Relaxed crystal structures

Cs2KMnF6 (I4/mmm), relaxed in PBE:
{"group": "I4/mmm", "cell": {"a": 6.394, "c": 9.56}, "sites": [["Cs", "4d", 0, 0.5, 0.25], ["K", "2b", 0, 0, 0.5], ["Mn", "2a", 0, 0, 0], ["F", "4e", 0, 0, 0.2267], ["F", "8h", 0.2084, 0.2084, 0]]}

Cs2CuF6 (I4/mmm), relaxed in PBE:
{"group": "I4/mmm", "cell": {"a": 6.333, "c": 9.571}, "sites": [["Cs", "4d", 0, 0.5, 0.25], ["Cu", "2a", 0, 0, 0], ["F", "4e", 0, 0, 0.2052], ["F", "8h", 0.2023, 0.2023, 0]]}

Cs2FeF6 (I4/mmm), relaxed in PBE:
{"group": "I4/mmm", "cell": {"a": 6.29, "c": 9.784}, "sites": [["Cs", "4d", 0, 0.5, 0.25], ["Fe", "2a", 0, 0, 0], ["F", "4e", 0, 0, 0.2023], ["F", "8h", 0.2033, 0.2033, 0]]}

Cs2FeF6 (I4/mmm), relaxed in PBE:
{"group": "I4/mmm", "cell": {"a": 6.541, "c": 8.898}, "sites": [["Cs", "4d", 0, 0.5, 0.25], ["Fe", "2a", 0, 0, 0], ["F", "4e", 0, 0, 0.2011], ["F", "8h", 0.1987, 0.1987, 0]]}

Cs2NbF6 (C2/m), relaxed in PBE:
{"group": "C2/m", "cell": {"a": 10.906, "b": 6.566, "c": 5.22, "beta": 90.02}, "sites": [["Cs", "4i", 0.3352, 0, 0.6991], ["Nb", "2a", 0, 0, 0], ["F", "4i", 0.1404, 0, 0.2343], ["F", "8j", 0.0776, 0.2272, 0.7943]]}

Cs2KVF6 (I4/mmm), relaxed in PBE:
{"group": "I4/mmm", "cell": {"a": 6.472, "c": 9.298}, "sites": [["Cs", "4d", 0, 0.5, 0.25], ["K", "2b", 0, 0, 0.5], ["V", "2a", 0, 0, 0], ["F", "4e", 0, 0, 0.2174], ["F", "8h", 0.2125, 0.2125, 0]]}

Cs2WF6 (C2/m), relaxed in PBE:
{"group": "C2/m", "cell": {"a": 11.424, "b": 6.352, "c": 5.103, "beta": 90.26}, "sites": [["Cs", "4i", 0.3306, 0, 0.7029], ["W", "2a", 0, 0, 0], ["F", "4i", 0.1558, 0, 0.1961], ["F", "8j", 0.0732, 0.2231, 0.7882]]}

CsMoF6 (C2/m), relaxed in PBE:
{"group": "C2/m", "cell": {"a": 7.358, "b": 8.361, "c": 5.407, "beta": 99.55}, "sites": [["Cs", "2a", 0, 0, 0], ["Mo", "2d", 0, 0.5, 0.5], ["F", "4i", 0.2537, 0, 0.5757], ["F", "8j", 0.0704, 0.3373, 0.7402]]}

Cs3Mo2F9 (R3m), relaxed in PBE:
{"group": "R3m", "cell": {"a": 6.831, "c": 21.621}, "sites": [["Cs", "3a", 0, 0, 0.667], ["Cs", "3a", 0, 0, 0.4473], ["Cs", "3a", 0, 0, 0.2223], ["Mo", "3a", 0, 0, 0.0433], ["Mo", "3a", 0, 0, 0.9426], ["F", "9b", 0.1619, 0.8381, -0.0048], ["F", "9b", 0.8577, 0.1423, 0.0917], ["F", "9b", 0.8521, 0.1479, 0.8996]]}

Cs2CuF4 (Cmce), relaxed in PBE:
{"group": "Cmce", "cell": {"a": 14.088, "b": 6.482, "c": 6.482}, "sites": [["Cs", "8d", 0.3581, 0, 0], ["Cu", "4a", 0, 0, 0], ["F", "8d", 0.1382, 0, 0], ["F", "8f", 0, 0.2093, 0.2093]]}
